Relaxed structures from a DFT study of SiClN(CH3)2 adsorbed on Si-terminated tetragonal MoSi2(112)

They can include metastable forms and reference structures, such as a clean host or a free molecule. Learned potentials proposed many of the starting structures, and made any amorphous part.

A slab (C2ClH6Mo24NSi61), relaxed in rev-vdW-DF2 with the first 48 atoms held:
95
Lattice="12.8556 0 0 -3.222 9.6417 0 0 0 25" pbc="T T F"
Si 3.178 3.18 6
Si 9.606 3.18 6
Si -0.039 6.394 6
Si 6.389 6.394 6
Si 3.172 9.608 6
Si 9.6 9.608 6
Si 5.609 2.397 6.673
Si 12.036 2.397 6.673
Si 2.392 5.611 6.673
Si 8.82 5.611 6.673
Si -0.825 8.825 6.673
Si 5.603 8.825 6.673
Mo 1.581 1.583 7.321
Mo 8.009 1.583 7.321
Mo 4.793 4.797 7.321
Mo 11.22 4.797 7.321
Mo 1.576 8.011 7.321
Mo 8.004 8.011 7.321
Si 3.982 0.769 7.968
Si 10.41 0.769 7.968
Si 0.765 3.983 7.968
Si 7.193 3.983 7.968
Si 3.977 7.197 7.968
Si 10.404 7.197 7.968
Si 3.196 3.199 8.641
Si 9.624 3.199 8.641
Si -0.02 6.413 8.641
Si 6.407 6.413 8.641
Si 3.191 9.627 8.641
Si 9.619 9.627 8.641
Mo 5.597 2.385 9.289
Mo 12.024 2.385 9.289
Mo 2.38 5.599 9.289
Mo 8.808 5.599 9.289
Mo -0.836 8.813 9.289
Mo 5.591 8.813 9.289
Si 1.57 1.571 9.937
Si 7.997 1.571 9.937
Si 4.781 4.785 9.937
Si 11.209 4.785 9.937
Si 1.564 7.999 9.937
Si 7.992 7.999 9.937
Si 4 0.787 10.609
Si 10.428 0.787 10.609
Si 0.784 4.001 10.609
Si 7.212 4.001 10.609
Si 3.995 7.215 10.609
Si 10.423 7.215 10.609
Mo 3.19 3.189 11.252
Mo 9.613 3.191 11.261
Mo -0.045 6.407 11.329
Mo 6.399 6.406 11.272
Mo 3.182 9.618 11.268
Mo 9.612 9.616 11.28
Si 5.614 2.406 11.847
Si 8.832 5.58 11.825
Si 12.025 2.405 11.864
Si 2.391 5.621 11.868
Si -0.797 8.803 11.868
Si 5.599 8.825 11.856
Si 1.575 1.609 12.622
Si 8.003 1.589 12.724
Si 4.79 4.782 12.694
Si 11.227 4.807 12.74
Si 7.98 8.036 12.693
Si 1.566 8.035 12.762
Mo 4.021 0.83 13.166
Mo 10.449 0.823 13.181
Mo 0.831 3.982 13.156
Mo 7.219 4.017 13.173
Mo 4.011 7.243 13.169
Mo 10.407 7.264 13.222
Si 3.193 3.146 13.849
Si 12.757 0.011 13.862
Si 9.604 3.261 13.856
Si 0.23 6.298 13.939
Si 6.308 6.444 13.872
Si 3.161 9.623 13.862
Si 8.613 5.88 14.247
Si 5.686 2.423 14.338
Si 11.982 2.583 14.37
Si 2.691 5.456 14.382
Si 5.551 9.002 14.356
Si -1.034 9.287 14.373
Si -1.446 6.87 15.413
H 1.136 8.213 16.151
N -0.966 8.506 16.19
H 9.854 8.952 16.63
C 0.366 8.584 16.84
Cl -1.763 5.63 17.077
C -2.009 9.073 17.086
H 0.588 9.632 17.094
H 1.407 0.504 17.245
H 0.362 7.972 17.756
H -1.992 8.544 18.05

A slab (C2ClH6Mo24NSi61), relaxed in rev-vdW-DF2 with the first 48 atoms held:
95
Lattice="12.8556 0 0 -3.222 9.6417 0 0 0 25" pbc="T T F"
Si 3.178 3.18 6
Si 9.606 3.18 6
Si -0.039 6.394 6
Si 6.389 6.394 6
Si 3.172 9.608 6
Si 9.6 9.608 6
Si 5.609 2.397 6.673
Si 12.036 2.397 6.673
Si 2.392 5.611 6.673
Si 8.82 5.611 6.673
Si -0.825 8.825 6.673
Si 5.603 8.825 6.673
Mo 1.581 1.583 7.321
Mo 8.009 1.583 7.321
Mo 4.793 4.797 7.321
Mo 11.22 4.797 7.321
Mo 1.576 8.011 7.321
Mo 8.004 8.011 7.321
Si 3.982 0.769 7.968
Si 10.41 0.769 7.968
Si 0.765 3.983 7.968
Si 7.193 3.983 7.968
Si 3.977 7.197 7.968
Si 10.404 7.197 7.968
Si 3.196 3.199 8.641
Si 9.624 3.199 8.641
Si -0.02 6.413 8.641
Si 6.407 6.413 8.641
Si 3.191 9.627 8.641
Si 9.619 9.627 8.641
Mo 5.597 2.385 9.289
Mo 12.024 2.385 9.289
Mo 2.38 5.599 9.289
Mo 8.808 5.599 9.289
Mo -0.836 8.813 9.289
Mo 5.591 8.813 9.289
Si 1.57 1.571 9.937
Si 7.997 1.571 9.937
Si 4.781 4.785 9.937
Si 11.209 4.785 9.937
Si 1.564 7.999 9.937
Si 7.992 7.999 9.937
Si 4 0.787 10.609
Si 10.428 0.787 10.609
Si 0.784 4.001 10.609
Si 7.212 4.001 10.609
Si 3.995 7.215 10.609
Si 10.423 7.215 10.609
Mo 3.201 3.189 11.28
Mo 9.611 3.195 11.292
Mo -0.036 6.41 11.26
Mo 6.396 6.398 11.265
Mo 3.18 9.61 11.268
Mo 9.629 9.627 11.307
Si 12.049 2.378 11.846
Si 2.356 5.632 11.839
Si 5.582 2.394 11.87
Si 8.817 5.613 11.858
Si -0.825 8.827 11.852
Si 5.603 8.812 11.855
Si 1.613 1.609 12.546
Si 4.857 4.783 12.625
Si 8.005 1.559 12.719
Si 11.203 4.816 12.671
Si 1.597 7.974 12.73
Si 7.992 8 12.728
Mo 0.765 4 13.113
Mo 4.028 0.792 13.175
Mo 10.458 0.789 13.173
Mo 7.228 4.017 13.196
Mo -2.411 7.237 13.179
Mo 4.024 7.221 13.182
Si 9.545 3.197 13.887
Si 0.012 6.269 13.877
Si 6.393 6.415 13.858
Si 3.193 9.572 13.866
Si 9.615 9.612 13.9
Si 2.838 5.189 14.189
Si 5.766 2.315 14.341
Si 11.835 2.709 14.349
Si 2.843 2.792 14.348
Si -0.478 8.579 14.292
Si 5.656 8.896 14.344
Si 8.785 5.793 14.354
Si 1.212 1.486 15.478
N -0.423 2.365 16.138
H 0.521 4.261 16.309
H 11.356 0.549 16.398
C 11.529 1.492 16.932
C -0.113 3.598 16.912
H 10.562 2.004 17.062
H -1.049 4.125 17.157
Cl 1.707 0.437 17.284
H 0.408 3.322 17.841
H 11.977 1.285 17.913

A slab (C2ClH6Mo24NSi61), relaxed in rev-vdW-DF2 with the first 48 atoms held:
95
Lattice="12.8556 0 0 -3.222 9.6417 0 0 0 25" pbc="T T F"
Si 3.178 3.18 6
Si 9.606 3.18 6
Si -0.039 6.394 6
Si 6.389 6.394 6
Si 3.172 9.608 6
Si 9.6 9.608 6
Si 5.609 2.397 6.673
Si 12.036 2.397 6.673
Si 2.392 5.611 6.673
Si 8.82 5.611 6.673
Si -0.825 8.825 6.673
Si 5.603 8.825 6.673
Mo 1.581 1.583 7.321
Mo 8.009 1.583 7.321
Mo 4.793 4.797 7.321
Mo 11.22 4.797 7.321
Mo 1.576 8.011 7.321
Mo 8.004 8.011 7.321
Si 3.982 0.769 7.968
Si 10.41 0.769 7.968
Si 0.765 3.983 7.968
Si 7.193 3.983 7.968
Si 3.977 7.197 7.968
Si 10.404 7.197 7.968
Si 3.196 3.199 8.641
Si 9.624 3.199 8.641
Si -0.02 6.413 8.641
Si 6.407 6.413 8.641
Si 3.191 9.627 8.641
Si 9.619 9.627 8.641
Mo 5.597 2.385 9.289
Mo 12.024 2.385 9.289
Mo 2.38 5.599 9.289
Mo 8.808 5.599 9.289
Mo -0.836 8.813 9.289
Mo 5.591 8.813 9.289
Si 1.57 1.571 9.937
Si 7.997 1.571 9.937
Si 4.781 4.785 9.937
Si 11.209 4.785 9.937
Si 1.564 7.999 9.937
Si 7.992 7.999 9.937
Si 4 0.787 10.609
Si 10.428 0.787 10.609
Si 0.784 4.001 10.609
Si 7.212 4.001 10.609
Si 3.995 7.215 10.609
Si 10.423 7.215 10.609
Mo 3.182 3.196 11.272
Mo 9.609 3.196 11.253
Mo -0.025 6.409 11.263
Mo 6.394 6.394 11.261
Mo 3.186 9.615 11.321
Mo 9.603 9.619 11.259
Si 12.036 2.401 11.845
Si 2.403 5.606 11.826
Si 5.642 8.772 11.832
Si 5.6 2.377 11.881
Si 8.824 5.62 11.854
Si -0.826 8.825 11.857
Si 8.005 1.695 12.589
Si 1.544 1.591 12.714
Si 4.771 4.804 12.725
Si 11.191 4.806 12.739
Si 1.564 8.042 12.688
Si 7.969 8.023 12.762
Mo 3.99 0.82 13.18
Mo 10.442 0.841 13.152
Mo 0.792 4.018 13.175
Mo 7.229 4.03 13.172
Mo -2.414 7.248 13.176
Mo 4.038 7.189 13.225
Si -0.101 6.447 13.822
Si 12.739 0.01 13.858
Si 3.114 3.22 13.859
Si 9.566 3.239 13.855
Si 6.348 6.425 13.878
Si 5.226 9.379 14.136
Si 11.931 2.616 14.318
Si 2.17 5.849 14.334
Si 8.695 5.866 14.339
Si -1.014 9.135 14.345
Si 5.434 2.724 14.358
Si 2.825 9.62 14.364
Si 3.454 7.747 15.579
N 2.363 6.315 16.218
H 4.066 5.044 16.358
H 0.623 7.493 16.503
C 3.15 5.267 16.927
H 2.543 4.352 17.004
C 1.154 6.669 16.998
H 0.484 5.797 17.065
Cl 4.689 8.138 17.242
H 3.426 5.624 17.929
H 1.452 6.983 18.011

A slab (C2ClH6Mo24NSi61), relaxed in rev-vdW-DF2 with the first 48 atoms held:
95
Lattice="12.8556 0 0 -3.222 9.6417 0 0 0 25" pbc="T T F"
Si 3.178 3.18 6
Si 9.606 3.18 6
Si -0.039 6.394 6
Si 6.389 6.394 6
Si 3.172 9.608 6
Si 9.6 9.608 6
Si 5.609 2.397 6.673
Si 12.036 2.397 6.673
Si 2.392 5.611 6.673
Si 8.82 5.611 6.673
Si -0.825 8.825 6.673
Si 5.603 8.825 6.673
Mo 1.581 1.583 7.321
Mo 8.009 1.583 7.321
Mo 4.793 4.797 7.321
Mo 11.22 4.797 7.321
Mo 1.576 8.011 7.321
Mo 8.004 8.011 7.321
Si 3.982 0.769 7.968
Si 10.41 0.769 7.968
Si 0.765 3.983 7.968
Si 7.193 3.983 7.968
Si 3.977 7.197 7.968
Si 10.404 7.197 7.968
Si 3.196 3.199 8.641
Si 9.624 3.199 8.641
Si -0.02 6.413 8.641
Si 6.407 6.413 8.641
Si 3.191 9.627 8.641
Si 9.619 9.627 8.641
Mo 5.597 2.385 9.289
Mo 12.024 2.385 9.289
Mo 2.38 5.599 9.289
Mo 8.808 5.599 9.289
Mo -0.836 8.813 9.289
Mo 5.591 8.813 9.289
Si 1.57 1.571 9.937
Si 7.997 1.571 9.937
Si 4.781 4.785 9.937
Si 11.209 4.785 9.937
Si 1.564 7.999 9.937
Si 7.992 7.999 9.937
Si 4 0.787 10.609
Si 10.428 0.787 10.609
Si 0.784 4.001 10.609
Si 7.212 4.001 10.609
Si 3.995 7.215 10.609
Si 10.423 7.215 10.609
Mo 3.182 3.192 11.265
Mo 9.627 3.191 11.294
Mo -0.044 6.402 11.281
Mo 6.415 6.419 11.302
Mo 3.176 9.613 11.261
Mo 9.612 9.61 11.279
Si 5.605 2.396 11.854
Si 12.044 2.392 11.876
Si 2.398 5.608 11.865
Si 8.799 5.621 11.854
Si -0.811 8.82 11.873
Si 5.592 8.82 11.856
Si 7.984 8.051 12.524
Si 1.61 1.604 12.696
Si 7.96 1.566 12.673
Si -1.591 4.778 12.657
Si 4.775 4.788 12.729
Si 1.569 8.005 12.743
Mo 4.03 0.815 13.172
Mo 10.468 0.783 13.163
Mo 0.801 4.032 13.183
Mo 7.243 4.01 13.157
Mo 4.042 7.235 13.184
Mo 10.384 7.255 13.234
Si 0.014 0.018 13.842
Si 6.347 0.015 13.867
Si 9.581 2.983 13.887
Si 3.158 3.224 13.874
Si -0.055 6.43 13.883
Si 6.414 6.379 13.893
Si 5.529 2.632 14.343
Si 9.299 5.199 14.324
Si 5.441 9.096 14.33
Si -0.659 2.376 14.403
Si 2.35 5.803 14.369
Si -0.775 8.956 14.394
Si 8.424 7.443 14.999
N 8.926 5.815 16.062
H 6.981 4.99 16.253
H -1.952 6.556 16.32
Cl 8.093 8.635 16.732
C 7.879 5.149 16.864
C 10.143 6.009 16.893
H 8.243 4.169 17.213
H 10.549 5.027 17.185
H 7.634 5.78 17.733
H 9.881 6.586 17.792

A slab (C2ClH6Mo24NSi61), relaxed in rev-vdW-DF2 with the first 48 atoms held:
95
Lattice="12.8556 0 0 -3.222 9.6417 0 0 0 25" pbc="T T F"
Si 3.178 3.18 6
Si 9.606 3.18 6
Si -0.039 6.394 6
Si 6.389 6.394 6
Si 3.172 9.608 6
Si 9.6 9.608 6
Si 5.609 2.397 6.673
Si 12.036 2.397 6.673
Si 2.392 5.611 6.673
Si 8.82 5.611 6.673
Si -0.825 8.825 6.673
Si 5.603 8.825 6.673
Mo 1.581 1.583 7.321
Mo 8.009 1.583 7.321
Mo 4.793 4.797 7.321
Mo 11.22 4.797 7.321
Mo 1.576 8.011 7.321
Mo 8.004 8.011 7.321
Si 3.982 0.769 7.968
Si 10.41 0.769 7.968
Si 0.765 3.983 7.968
Si 7.193 3.983 7.968
Si 3.977 7.197 7.968
Si 10.404 7.197 7.968
Si 3.196 3.199 8.641
Si 9.624 3.199 8.641
Si -0.02 6.413 8.641
Si 6.407 6.413 8.641
Si 3.191 9.627 8.641
Si 9.619 9.627 8.641
Mo 5.597 2.385 9.289
Mo 12.024 2.385 9.289
Mo 2.38 5.599 9.289
Mo 8.808 5.599 9.289
Mo -0.836 8.813 9.289
Mo 5.591 8.813 9.289
Si 1.57 1.571 9.937
Si 7.997 1.571 9.937
Si 4.781 4.785 9.937
Si 11.209 4.785 9.937
Si 1.564 7.999 9.937
Si 7.992 7.999 9.937
Si 4 0.787 10.609
Si 10.428 0.787 10.609
Si 0.784 4.001 10.609
Si 7.212 4.001 10.609
Si 3.995 7.215 10.609
Si 10.423 7.215 10.609
Mo 3.191 3.183 11.259
Mo 9.616 3.185 11.259
Mo -0.032 6.401 11.271
Mo 6.4 6.409 11.263
Mo 3.186 9.614 11.27
Mo 9.611 9.617 11.287
Si 11.994 2.423 11.829
Si 2.393 5.611 11.85
Si 5.615 2.4 11.854
Si 8.817 5.619 11.851
Si -0.849 8.82 11.874
Si 5.609 8.828 11.901
Si 1.684 1.568 12.602
Si 8.014 1.549 12.73
Si 4.801 4.772 12.744
Si 11.251 4.773 12.719
Si 1.581 7.992 12.722
Si 8.01 8.002 12.684
Mo 4.032 0.804 13.182
Mo 10.452 0.821 13.21
Mo 0.831 4.028 13.162
Mo 7.243 4.012 13.172
Mo -2.416 7.233 13.192
Mo 3.995 7.218 13.158
Si 9.649 3.105 13.84
Si 6.447 6.325 13.833
Si 3.234 3.149 13.86
Si -0.001 6.337 13.874
Si 3.22 9.569 13.865
Si -0.259 2.036 14.136
Si 9.449 9.325 14.242
Si 5.844 2.292 14.342
Si 9.175 5.392 14.318
Si 2.601 5.523 14.33
Si -0.554 8.686 14.34
Si 5.734 8.521 14.484
Si 10.284 0.324 15.628
H 7.991 7.22 16.178
N 8.683 9.227 16.195
H -0.106 1.484 16.706
C 8.588 7.883 16.814
H 9.598 7.459 16.925
H 0.896 0.06 17.114
C -0.134 0.451 17.083
Cl 9.584 1.432 17.26
H 8.111 7.965 17.805
H 12.294 0.463 18.096
